Relaxed structures: amorphous Si35P30Zr19B16 oxide

A learned potential made each cell by melting and quenching, and DFT then relaxed it at 0 K.

A cell of the glass, with its volume free (B6O68P10Si11Zr6), relaxed in r2SCAN+rVV10:
101
Lattice="11.0998 0 0 0 11.0998 0 0 0 11.0998" pbc="T T T"
O 3.148 1.082 0.315
O 10.827 3.103 0.315
Zr 4.666 4.38 0.338
O 6.297 5.411 0.448
O 2.491 3.846 0.458
O 7.975 7.73 0.627
B 0.114 10.117 0.652
P 4.533 1.141 0.886
Zr 1.276 1.961 1.068
O 0.78 0.022 1.161
O 4.974 2.556 1.272
O 10.655 9.117 1.414
O 8.496 0.35 1.799
O 6.391 9.353 1.8
P 7.399 8.183 1.922
O 1.334 5.797 2.051
O 4.133 5.81 2.103
O 4.664 0.223 2.161
O 10.782 1.971 2.64
B 0.112 5.88 2.64
O 2.384 2.184 2.7
O 6.629 7.079 2.652
Si 10.177 8.584 2.837
O 7.249 2.266 2.926
O 10.559 7.04 2.926
O 8.519 8.639 2.898
P 7.921 0.868 3.025
Si 2.674 5.856 2.97
Si 5.601 10.258 2.956
O 10.614 4.73 3.113
Si 5.472 6.03 3.121
O 6.227 4.611 3.183
O 2.504 7.24 3.74
O 6.828 11.082 3.72
Si 6.193 3.145 3.837
O 4.707 2.598 3.929
Si 3.112 2.904 3.899
O 2.785 4.507 3.88
P 10.486 1.632 4.032
O 4.795 9.369 3.971
O 9.021 1.04 4.209
O 10.628 9.406 4.181
O 4.84 6.521 4.474
O 0.346 0.598 4.65
O 2.002 9.745 4.553
Si 10.241 4.51 4.651
O 10.506 2.89 4.964
O 8.73 4.913 5.018
P 0.656 10.135 5.025
Zr 3.684 8.115 5.098
O 2.592 2.286 5.285
O 6.82 3.141 5.323
O 0.131 5.484 5.508
Si 7.64 4.308 6.068
O 6.502 5.438 6.419
O 2.133 6.763 6.421
O 5.609 7.844 6.479
O 0.385 10.079 6.497
O 1.86 4.295 6.713
P 1.177 5.658 6.658
Si 2.263 2.709 6.781
O 3.331 9.251 6.814
O 1.073 1.766 7.275
O 8.486 3.709 7.275
P 6.171 6.713 7.256
O 3.595 2.583 7.71
O 0.287 5.828 7.912
O 7.45 9.966 7.916
O 4.942 6.213 8.208
O 7.36 6.93 8.16
O 9.684 11.069 8.192
P 3.452 9.546 8.267
Zr 0.571 0.248 8.373
O 7.106 1.891 8.606
O 4.682 10.353 8.596
Si 8.124 3.153 8.776
P 8.675 10.106 8.794
O 2.221 10.242 8.81
B 3.549 3.259 8.915
O 3.496 8.158 9.067
O 9.437 8.747 9.059
Zr 6.356 0.224 9.224
O 2.311 3.813 9.208
O 9.525 2.673 9.408
O 7.395 4.355 9.516
Si 11.065 6.141 9.513
P 4.513 7.042 9.515
O 4.625 3.4 9.701
O 0.363 7.711 9.762
B 10.637 8.753 9.777
O 0.455 1.515 9.938
O 9.544 5.966 9.92
O 5.748 7.658 10.086
O 8.102 10.645 10.117
Zr 7.552 6.226 10.176
B 10.574 2.473 10.258
B 1.92 4.35 10.423
O 0.971 5.312 10.419
O 3.757 6.069 10.361
O 11.027 9.948 10.351
O 5.564 0.572 11.014

A cell of the glass, with its volume free (B5O66P9Si12Zr6), relaxed in r2SCAN+rVV10:
98
Lattice="11.0196 0 0 0 11.0196 0 0 0 11.0196" pbc="T T T"
O 0.134 6.257 0.016
Si 4.093 0.386 0.431
O 8.836 6.441 0.528
O 7.181 8.361 0.649
O 9.761 8.877 0.645
O 5.047 10.137 0.69
P 4.082 5.577 0.834
O 4.887 6.841 0.822
O 1.307 9.632 0.828
O 2.528 5.816 0.868
O 10.055 0.617 1.113
Si 8.613 7.896 1.249
O 3.43 0.931 1.807
O 9.727 4.031 1.78
O 4.339 4.94 2.237
P 9.546 0.839 2.49
O 8.115 1.241 2.597
O 8.539 7.725 2.861
O 5.381 2.135 3.145
P 9.907 3.515 3.128
O 10.43 1.975 3.153
Si 4.073 1.18 3.271
O 9.862 10.603 3.353
Si 4.849 5.366 3.754
O 6.354 5.853 3.813
O 0.127 4.128 3.883
O 4.543 10.796 3.939
O 8.715 3.505 4.103
Zr 7.011 2.208 4.215
O 2.964 1.821 4.295
O 6.302 8.899 4.347
O 3.871 6.536 4.482
Zr 7.491 7.415 4.537
O 1.045 0.158 4.672
O 4.446 4.133 4.67
Si 10.737 10.322 4.695
O 6.951 0.4 4.92
O 0.027 8.796 4.92
Si 5.764 10.308 4.9
O 10.467 6.358 5.084
Si 0.271 5.019 5.216
O 1.869 5.343 5.359
Si 2.066 1.137 5.451
P 2.921 6.451 5.692
B 4.829 3.475 5.818
O 6.086 2.964 5.881
O 2.323 7.804 5.939
O 9.737 10.771 5.929
Si 10.372 7.737 5.962
O 8.794 7.999 6.001
O 1.11 2.171 6.276
O 5.23 10.117 6.403
O 2.905 0.341 6.533
O 10.675 4.258 6.509
O 6.445 6.843 6.536
O 3.879 3.423 6.806
O 9.555 1.878 7.056
Si 10.932 2.798 7.117
O 3.471 6.082 7.097
P 9.52 0.33 7.322
O 0.183 7.667 7.365
Si 4.067 10.632 7.396
O 8.057 10.962 7.685
P 6.426 6.462 7.962
O 3.386 9.277 7.995
O 5.815 4.966 8.056
Zr 2.078 7.821 8.096
O 10.507 10.928 8.348
O 4.645 0.682 8.424
Zr 3.701 4.325 8.529
B 6.422 3.797 8.603
O 7.864 6.213 8.557
O 0.154 3.002 8.696
O 5.434 2.931 8.86
O 7.735 3.833 8.914
O 5.584 7.212 8.948
O 2.542 2.774 9.15
B 8.395 5.033 9.094
O 2.103 5.752 9.234
O 6.48 9.657 9.162
P 7.427 10.814 9.187
O 6.782 1.132 9.45
B 5.339 1.498 9.353
O 1.146 9.217 9.496
P 1.173 2.622 9.82
O 9.55 5.079 9.768
O 8.599 10.638 10.091
O 0.81 1.316 10.398
O 2.954 10.763 10.423
O 3.17 8.269 10.481
O 4.341 4.693 10.65
Zr 10.557 10.354 10.648
O 4.77 1.581 10.652
Si 1.454 5.424 10.711
Zr 5.522 8.497 10.723
P 2.202 9.427 10.656
O 1.104 3.81 10.834
B 9.835 5.918 10.833

A cell of the glass, with its volume free (B4O67P10Si11Zr7), relaxed in r2SCAN+rVV10:
99
Lattice="11.2934 0 0 0 11.2934 0 0 0 11.2934" pbc="T T T"
O 4.897 7.537 0.084
Zr 2.816 8.433 0.29
O 6.501 10.956 0.439
O 2.84 10.655 0.511
O 6.395 4.799 0.645
O 6.644 2.177 0.945
Si 7.429 3.614 0.906
O 2.765 6.406 0.942
O 7.034 8.235 0.91
P 2.366 3.151 1.056
Zr 4.625 5.667 1.117
O 3.746 3.798 1.227
P 6.366 0.721 1.523
O 1.287 4.141 1.495
O 0.924 8.371 1.529
Zr 8.093 9.818 1.522
O 2.219 1.778 1.621
Zr 0.883 6.211 1.868
O 4.989 0.703 2.179
O 8.342 3.816 2.198
O 10.116 9.69 2.186
O 10.339 5.663 2.361
O 3.481 8.652 2.396
O 7.522 0.362 2.477
P 0.217 9.293 2.607
Zr 3.004 0.146 2.688
O 1.136 10.487 2.82
O 4.666 6.471 2.931
Si 9.275 4.75 3.149
O 2.215 6.674 3.44
P 3.538 7.465 3.39
O 7.602 8.985 3.4
O 0.098 8.341 3.811
O 2.904 1.657 3.986
O 10.126 3.704 4.057
O 8.333 5.644 4.095
O 0.584 1.775 4.456
O 3.232 10.558 4.599
O 9.208 1.314 4.687
B 1.906 2.159 4.692
O 3.904 7.966 4.755
Si 10.469 2.398 4.891
P 7.479 9.071 4.874
O 10.122 10.325 4.912
O 6.089 8.681 5.33
O 7.685 10.613 5.301
P 9.119 11.282 5.484
O 2.176 3.108 5.641
O 8.502 8.187 5.592
Zr 10.886 8.619 5.841
Zr 7.975 5.981 5.997
O 1.551 9.33 6.044
P 2.778 10.232 5.993
O 6.02 5.55 6.142
O 10.402 6.594 6.321
Si 4.737 8.191 6.262
O 10.525 2.733 6.476
O 8.343 4.156 6.68
O 3.95 9.538 6.739
O 1.354 5.226 6.833
O 3.94 6.864 6.847
O 2.608 0.206 6.891
O 9.27 0.295 6.948
Si 2.259 3.888 7.002
Si 4.795 5.558 7.212
O 0.368 0.259 7.364
O 3.8 4.297 7.375
Si 11.292 5.851 7.432
Si 9.554 3.523 7.471
O 10.419 9.532 7.453
O 5.826 8.223 7.685
B 10.424 10.925 7.778
B 1.589 0.273 7.89
O 7.837 6.744 7.979
O 1.623 2.945 8.208
O 10.432 4.695 8.175
O 0.405 6.934 8.602
P 6.516 7.178 8.555
O 5.555 5.926 8.678
O 9.079 2.603 8.769
O 10.122 11.278 9.084
O 1.977 0.335 9.219
O 1.515 4.994 9.616
Si 1.214 3.423 9.687
P 1.241 6.507 9.849
O 2.597 7.139 9.845
O 6.785 7.766 9.935
P 9.499 2.687 10.243
O 10.985 3.114 10.266
O 1.548 9.275 10.259
Si 1.678 10.834 10.622
Si 10.097 11.195 10.634
O 2.229 2.865 10.794
O 8.558 3.674 10.931
O 9.348 1.39 11.009
O 0.388 6.574 11.094
B 6.229 7.89 11.212
O 9.143 10.067 11.163
O 0.286 0.093 11.271

A cell of the glass, with its volume free (B6O68P10Si11Zr6), relaxed in r2SCAN+rVV10:
101
Lattice="11.0766 0 0 0 11.0766 0 0 0 11.0766" pbc="T T T"
O 6.397 2.578 0.083
O 8.69 6.887 0.144
Si 7.591 10.131 0.136
O 5.971 5.408 0.205
O 2.571 6.044 0.285
O 8.504 0.337 0.498
O 8.501 4.134 0.509
O 1.465 0.948 0.936
O 4.429 10.102 0.855
O 0.058 10.207 1.346
O 3.667 7.858 1.504
O 7.33 9.341 1.507
Zr 6.904 4.041 1.588
B 9.036 0.555 1.723
B 0.744 0.251 1.845
P 2.736 6.583 1.767
O 9.991 1.537 1.858
Si 3.892 9.362 2.195
O 5.038 3.574 2.48
O 3.865 5.709 2.452
O 1.498 6.816 2.473
O 10.281 3.965 2.648
B 7.834 9.737 2.732
O 2.515 9.958 2.71
O 8.024 2.569 2.805
O 8.599 10.904 2.827
P 9.641 2.7 2.925
O 0.911 0.445 3.206
P 4.072 4.386 3.345
O 4.989 9.411 3.32
O 7.181 5.107 3.367
B 2.094 10.958 3.569
O 2.834 3.834 3.841
O 7.456 9.086 3.85
O 9.797 2.066 4.328
Si 6.065 9.728 4.452
O 2.865 0.248 4.601
O 5.023 4.956 4.576
O 6.404 0.222 4.668
P 6.586 4.708 4.715
Zr 7.935 1.487 4.884
O 6.802 3.237 5.06
O 2.463 7.994 5.121
O 9.257 10.588 5.54
O 0.26 9.075 5.709
B 3.132 0.872 5.772
O 5.548 8.959 5.75
O 7.145 5.58 5.852
O 2.902 2.189 5.986
P 1.508 8.12 6.202
O 9.119 8.12 6.237
P 9.888 9.439 6.232
O 3.743 0.059 6.724
O 0.791 6.848 6.726
O 8.34 2.018 6.849
O 1.24 4.184 6.776
Si 2.479 3.198 7.165
Zr 8.216 6.636 7.285
Si 5.773 9.069 7.326
O 1.393 0.011 7.466
O 3.764 4.199 7.518
O 2.069 8.788 7.502
Si 0.594 5.443 7.576
O 6.525 10.512 7.586
O 6.779 7.888 7.725
O 10.119 9.839 7.748
O 10.053 5.304 7.785
Si 2.872 10.278 7.793
O 10.404 1.414 8.15
P 8.956 1.959 8.22
O 4.396 9.128 8.201
Si 0.045 11.021 8.28
O 2.147 2.346 8.485
B 4.384 4.535 8.644
Si 6.658 0.322 8.884
O 5.672 1.613 8.94
O 1.525 5.564 8.941
O 4.816 5.809 8.941
O 9.39 7.337 8.92
O 8.19 0.841 8.998
O 8.924 3.221 9.001
O 7.254 5.794 9.185
O 3.08 10.754 9.371
O 4.641 3.652 9.682
O 0.301 10.774 9.863
P 5.957 6.201 9.99
Zr 9.226 5.042 10.093
O 8.438 9.205 10.189
P 5.237 2.367 10.252
O 5.634 7.661 10.261
P 9.273 7.916 10.308
O 6.351 10.563 10.254
Zr 2.206 1.687 10.361
Zr 3.944 9.08 10.351
Si 1.464 5.104 10.527
O 10.67 8.337 10.741
O 1.894 3.588 10.821
O 4.129 1.631 10.949
O 10.989 5.311 10.857
O 2.018 8.936 10.85
Si 0.578 9.601 11.009

A cell of the glass, with its volume free (B5O66P9Si12Zr6), relaxed in r2SCAN+rVV10:
98
Lattice="11.0715 0 0 0 11.0715 0 0 0 11.0715" pbc="T T T"
O 7.593 6.351 0.193
O 5.157 9.277 0.227
O 7.37 0.296 0.504
O 8.137 3.543 0.578
O 0.721 3.828 0.641
Si 8.948 0.073 0.674
O 5.823 2.483 0.712
O 3.794 4.426 0.798
Si 4.353 8.018 0.767
O 9.845 1.351 0.919
P 6.945 3.272 1.455
O 5.369 7.03 1.536
Zr 0.631 1.78 1.592
Si 6.79 6.217 1.559
O 3.187 8.576 1.746
O 6.284 4.654 1.755
O 9.055 10.095 1.983
O 2.462 2.493 2.182
Si 3.231 3.856 2.161
O 0.995 11.028 2.406
O 7.273 2.627 2.787
O 7.685 6.474 2.867
O 2.417 5.139 2.969
O 4.41 3.63 3.324
Si 3.055 8.754 3.319
O 10.929 2.222 3.394
P 8.88 10.091 3.512
O 4.109 9.887 3.817
Si 0.761 10.409 3.85
O 3.476 7.246 3.874
O 8.115 8.849 3.922
O 1.589 8.991 3.879
O 8.184 0.243 4.042
O 10.272 9.986 4.15
P 2.732 5.967 4.21
O 9.848 7.088 4.193
O 5.511 0.851 4.259
Si 8.074 7.171 4.265
O 10.709 4.577 4.354
Zr 7.307 2.006 4.726
Si 10.592 2.994 4.745
P 4.43 3.72 4.849
Si 10.833 6.046 4.915
O 1.433 6.333 4.928
O 6.465 7.411 4.892
P 4.781 10.794 4.919
O 3.737 5.191 5.126
O 1.195 0.159 5.155
O 9.05 2.724 5.211
O 5.851 3.642 5.293
O 3.47 2.811 5.562
O 8.188 6.004 5.623
O 5.796 9.847 5.603
O 3.776 0.162 5.938
O 0.584 2.697 5.952
Si 5.768 8.243 6.029
Zr 2.091 1.448 6.306
O 4.19 7.851 6.324
O 10.483 6.076 6.553
O 6.886 1.513 6.796
P 8.992 6.466 6.841
O 8.888 8.027 6.764
O 11.068 8.827 6.885
B 9.745 9.035 7.157
O 2.227 9.331 7.312
O 6.445 8.279 7.503
Si 3.399 8.32 7.661
B 0.931 9.407 7.707
O 9.288 10.125 7.809
B 6.412 1.636 7.948
O 8.536 5.978 8.156
O 2.193 0.992 8.268
O 2.58 7.099 8.428
B 5.861 9.118 8.421
O 10.389 1.301 8.738
O 4.491 8.959 8.661
O 0.554 10.027 8.855
B 10.209 2.638 9.012
O 9.031 3.225 9.038
O 6.51 10.122 9.026
Si 10.189 10.806 9.019
O 5.846 1.732 9.087
O 4.002 5.266 9.235
O 0.334 3.429 9.267
O 6.395 4.378 9.508
O 3.092 2.771 9.624
P 2.942 6.212 9.649
P 2.562 1.33 9.737
Zr 8.228 4.893 9.966
O 1.623 5.512 10.046
O 3.736 0.467 10.232
Zr 4.816 3.599 10.287
P 0.411 4.495 10.414
O 10.283 5.386 10.412
O 9.53 10.389 10.422
Zr 5.705 11.042 10.584
O 1.414 1.194 10.702
O 3.4 7.17 10.757

A cell of the glass, with its volume free (B5O69P11Si11Zr6), relaxed in r2SCAN+rVV10:
102
Lattice="11.2032 0 0 0 11.2032 0 0 0 11.2032" pbc="T T T"
O 11.012 4.562 0.012
O 6.108 7.259 0.013
P 9.539 4.749 0.232
O 0.684 8.052 0.326
O 2.46 5.295 0.383
O 9.047 6.154 0.559
P 0.339 0.418 0.726
O 6.634 9.649 0.799
Zr 1.515 3.637 1.076
Zr 7.818 7.853 1.06
P 6.556 11.122 1.053
O 10.092 0.013 1.155
O 0.516 1.823 1.277
O 1.301 10.607 1.291
O 9.154 3.852 1.491
O 5.239 0.262 1.778
O 7.708 0.357 2.005
Zr 1.628 8.695 2.227
O 8.88 9.136 2.177
O 3.001 3.101 2.302
Si 9.092 10.705 2.345
O 3.428 9.617 2.476
O 0.622 4.655 2.589
O 11.184 7.144 2.604
O 7.199 6.83 2.692
Si 4.392 10.751 3.008
Si 9.322 3.879 3.08
P 0.087 5.857 3.324
O 2.597 7.209 3.307
O 5.395 3.027 3.377
Si 3.77 2.47 3.513
O 3.705 0.875 3.647
O 7.794 3.582 3.614
O 10.158 2.667 3.674
O 9.832 5.321 3.726
O 0.719 9.502 3.746
O 9.454 11.139 3.848
O 5.516 10.212 4.075
P 6.431 3.728 4.235
Si 6.788 6.744 4.219
B 2.368 6.357 4.289
O 6.148 5.19 4.491
O 0.993 5.98 4.594
O 5.534 7.64 4.639
O 3.318 3.044 4.942
B 10.571 2.534 4.986
O 3.333 5.708 5.032
O 9.992 8.285 5.059
O 8.008 6.978 5.242
Si 0.164 9.141 5.199
Si 5.287 9.108 5.246
Si 9.607 0.112 5.449
O 0.404 3.289 5.405
B 9.325 7.201 5.546
O 6.492 2.981 5.6
O 3.702 9.311 5.598
O 9.922 1.661 5.795
Si 3.251 4.34 5.882
O 10.901 10.49 5.97
O 1.379 8.453 6.059
O 10.055 6.381 6.343
O 8.303 10.853 6.251
B 0.659 4.026 6.538
O 6.296 9.257 6.497
O 4.622 4.106 6.827
O 1.947 4.365 6.792
P 2.7 8.964 6.766
B 9.763 5.175 6.926
P 5.652 2.94 6.972
O 5.129 1.549 7.123
O 8.503 4.72 7.073
O 10.848 4.429 7.34
Si 7.503 9.949 7.321
O 2.311 10.366 7.316
O 3.257 7.958 7.66
O 8.643 8.86 7.936
O 6.621 3.237 8.087
O 2.328 2.018 8.375
O 6.888 10.837 8.488
Zr 7.598 4.996 8.838
O 6.324 6.681 8.752
O 9.029 6.585 8.946
Zr 2.095 0.013 9.121
O 2.745 4.438 9.144
Zr 5.58 0.932 9.245
P 9.203 8.061 9.16
O 10.785 8.324 9.169
P 2.988 2.922 9.422
O 4.484 2.699 9.491
O 1.48 6.752 9.546
O 1.791 9.252 9.674
O 3.965 11.169 9.659
O 4.086 6.591 9.952
P 0.904 8.106 10.049
Si 2.688 5.773 10.098
P 5.616 6.375 10.098
O 8.744 4.151 10.271
O 6.006 4.915 10.326
O 0.45 0.399 10.39
O 8.659 8.599 10.44
O 2.355 2.547 10.744
O 6.575 0.817 11.029
